Relaxed point defects in RhPt2Si6 (Immm)

Each is one defect in a periodic cell, named by the atoms that it adds and removes. Nearby atoms may have rearranged, and its site needn't be the most stable one. Unless it was free, the lattice is the bulk crystal's, which may come from another functional.

P in place of one Rh atom (PPt16Rh7Si48), relaxed in r2SCAN:
72
Lattice="8.0695 0 -5.7351 -16.139 0 0 0 12.1268 0" pbc="T T T"
Rh -4.085 0 -5.734
Rh 0.006 0.002 -5.733
Rh 4.096 0.004 -5.734
Pt -8.071 4.012 -5.732
Pt 4.021 4.049 -5.731
Pt -4.021 4.051 -5.734
Pt 0.001 4.053 -5.733
Pt 0.003 8.077 -5.734
Pt 4.026 8.079 -5.734
Si -2.032 0.001 -4.367
Si 2.042 0 -4.367
Si 0.002 1.994 -4.351
Si 0.006 10.135 -4.353
Si -10.123 0.01 -4.274
Si -6.005 0.004 -4.272
Si -8.068 2.027 -4.261
Si -4.032 1.999 -4.328
Si 4.033 1.999 -4.324
Si -10.099 4.089 -4.27
Si -6.039 4.087 -4.271
Si -2.013 4.092 -4.272
Si 2.014 4.089 -4.269
Si -8.067 6.067 -4.27
Si -4.028 6.067 -4.262
Si 0.002 6.065 -4.26
Si 4.032 6.065 -4.26
Si -10.094 8.046 -4.273
Si -6.034 8.045 -4.273
Si -2.01 8.036 -4.273
Si 2.017 8.033 -4.273
Si -8.06 10.106 -4.268
Si -4.027 10.13 -4.328
Si 4.041 10.131 -4.329
Pt -2.014 2.022 -2.884
Pt 2.013 2.016 -2.878
Rh -10.085 6.069 -2.876
Rh -6.049 6.067 -2.877
Rh -2.016 6.064 -2.856
Rh 2.019 6.062 -2.856
Pt -10.074 10.114 -2.854
Pt -2.008 10.106 -2.884
Pt 2.023 10.103 -2.886
Pt -10.083 2.028 -2.846
Pt -6.053 2.025 -2.847
Pt -6.047 10.108 -2.849
Si -2.056 0 -1.463
Si -0.002 2.027 -1.466
Si -10.081 4.097 -1.459
Si -6.055 4.095 -1.459
Si -2.03 4.086 -1.46
Si 2.03 4.084 -1.459
Si -12.098 6.065 -1.472
Si -8.067 6.065 -1.473
Si -4.038 6.064 -1.471
Si 0.001 6.064 -1.461
Si -10.077 8.042 -1.463
Si -6.052 8.038 -1.46
Si -2.026 8.042 -1.461
Si 2.035 8.041 -1.463
Si 0.007 10.101 -1.473
Si -14.075 12.121 -1.459
Si -10.101 0.004 -1.366
Si -6.027 0.003 -1.366
Si -12.102 1.999 -1.403
Si -8.067 1.995 -1.38
Si -4.034 2 -1.404
Si -12.094 10.132 -1.408
Si -8.063 10.137 -1.382
Si -4.03 10.131 -1.404
P -16.132 0.002 -0.002
Pt -16.134 8.118 0
Pt -12.086 8.082 -0.002

P in place of one Pt atom (PPt15Rh8Si48), relaxed in r2SCAN:
72
Lattice="8.0695 0 -5.7351 -16.139 0 0 0 12.1268 0" pbc="T T T"
Si -2.007 -0.001 -4.328
Si 2.007 -0.001 -4.328
Si -8.07 1.944 -4.307
Si -4.016 1.979 -4.323
Si 0 1.981 -4.339
Si 4.016 1.979 -4.323
Si -10.107 4.08 -4.264
Si -6.032 4.08 -4.264
Si -2.021 4.082 -4.281
Si 2.021 4.082 -4.281
Si -4.014 6.071 -4.254
Si 0 6.068 -4.273
Si 4.014 6.071 -4.254
Si -2.007 8.044 -4.261
Si 2.007 8.044 -4.261
Si -10.102 8.059 -4.285
Si -6.037 8.059 -4.285
Si -8.07 10.145 -4.327
Si -4.027 10.144 -4.333
Si 0 10.142 -4.332
Si 4.027 10.144 -4.333
Si -6.036 12.118 -4.344
Si 6.036 12.118 -4.344
Si -8.07 6.098 -4.248
Pt -10.079 2.032 -2.885
Pt -6.06 2.032 -2.885
Pt -2.009 2.032 -2.85
Pt 2.009 2.032 -2.85
Rh -10.073 6.055 -2.891
Rh -6.066 6.055 -2.891
Pt -10.09 10.103 -2.877
Pt -6.049 10.103 -2.877
Pt -2.021 10.103 -2.859
Pt 2.021 10.103 -2.859
Rh -2.003 6.055 -2.844
Rh 2.003 6.055 -2.844
Si -10.091 4.082 -1.454
Si -6.048 4.082 -1.454
Si -2.037 4.08 -1.471
Si 2.037 4.08 -1.471
Si -12.084 6.071 -1.481
Si -8.07 6.068 -1.462
Si -4.055 6.071 -1.481
Si 0 6.098 -1.487
Si -10.077 8.044 -1.474
Si -6.062 8.044 -1.474
Si -2.033 8.059 -1.451
Si 2.033 8.059 -1.451
Si -10.077 -0.001 -1.407
Si -6.062 -0.001 -1.407
Si 0 1.944 -1.428
Si -12.085 1.979 -1.412
Si -8.07 1.981 -1.396
Si -4.054 1.979 -1.412
Si -12.096 10.144 -1.403
Si -8.07 10.142 -1.403
Si -4.043 10.144 -1.403
Si 0 10.145 -1.408
Si -14.106 12.118 -1.391
Si -2.033 12.118 -1.391
Rh -12.081 0.002 0
Rh -8.07 0 0
Rh -4.058 0.002 0
Rh 0 0.007 0
Pt -12.118 4.043 0
Pt -8.07 4.043 0
Pt -4.021 4.043 0
P 0 4.02 0
Pt -12.079 8.084 0
Pt -8.07 8.083 0
Pt -4.06 8.084 0
Pt 0 8.084 0

P in place of one Si atom (PPt16Rh8Si47), relaxed in r2SCAN:
72
Lattice="8.0695 0 -5.7351 -16.139 0 0 0 12.1268 0" pbc="T T T"
Rh -8.055 0 -5.72
Rh -4.049 0 -5.72
Rh -0.019 0 -5.732
Rh 4.054 0 -5.732
P -6.052 0 -4.321
Si -2.024 0 -4.328
Si 2.017 0 -4.343
Si 6.058 0 -4.328
Si -8.096 2.01 -4.322
Si -4.008 2.01 -4.322
Si -0.002 1.987 -4.332
Si 4.037 1.987 -4.332
Si -10.09 4.078 -4.275
Si -6.052 4.082 -4.276
Si -2.014 4.078 -4.275
Si 2.017 4.083 -4.283
Si -8.068 6.063 -4.267
Si -4.036 6.063 -4.267
Si 0.001 6.063 -4.275
Si 4.034 6.063 -4.275
Si -10.09 8.049 -4.275
Si -6.052 8.045 -4.276
Si -2.014 8.049 -4.275
Si 2.017 8.043 -4.283
Si -8.096 10.117 -4.322
Si -4.008 10.117 -4.322
Si -0.002 10.14 -4.332
Si 4.037 10.14 -4.332
Pt -10.101 2.017 -2.854
Pt -6.052 2.031 -2.858
Pt -2.003 2.017 -2.854
Pt 2.017 2.029 -2.879
Rh -10.087 6.063 -2.876
Rh -6.052 6.063 -2.868
Rh -2.017 6.063 -2.876
Rh 2.017 6.063 -2.873
Pt -10.101 10.11 -2.854
Pt -6.052 10.095 -2.858
Pt -2.003 10.11 -2.854
Pt 2.017 10.097 -2.879
Si -10.089 4.085 -1.466
Si -6.052 4.073 -1.471
Si -2.016 4.085 -1.466
Si 2.017 4.084 -1.47
Si -12.105 6.063 -1.478
Si -8.071 6.063 -1.476
Si -4.033 6.063 -1.476
Si 0.001 6.063 -1.478
Si -10.089 8.042 -1.466
Si -2.016 8.042 -1.466
Si 2.017 8.043 -1.47
Si -6.052 8.054 -1.471
Si -10.113 0 -1.377
Si -6.052 0 -1.355
Si -1.991 0 -1.377
Si 2.017 0 -1.433
Si -12.116 1.983 -1.398
Si -8.076 1.978 -1.406
Si -4.028 1.978 -1.406
Si 0.011 1.983 -1.398
Si -12.116 10.144 -1.398
Si -8.076 10.149 -1.406
Si -4.028 10.149 -1.406
Si 0.011 10.144 -1.398
Pt -12.106 4.044 -0.004
Pt -8.069 4.037 -0.01
Pt -4.035 4.037 -0.01
Pt 0.002 4.044 -0.004
Pt -12.106 8.083 -0.004
Pt -8.069 8.089 -0.01
Pt -4.035 8.089 -0.01
Pt 0.002 8.083 -0.004
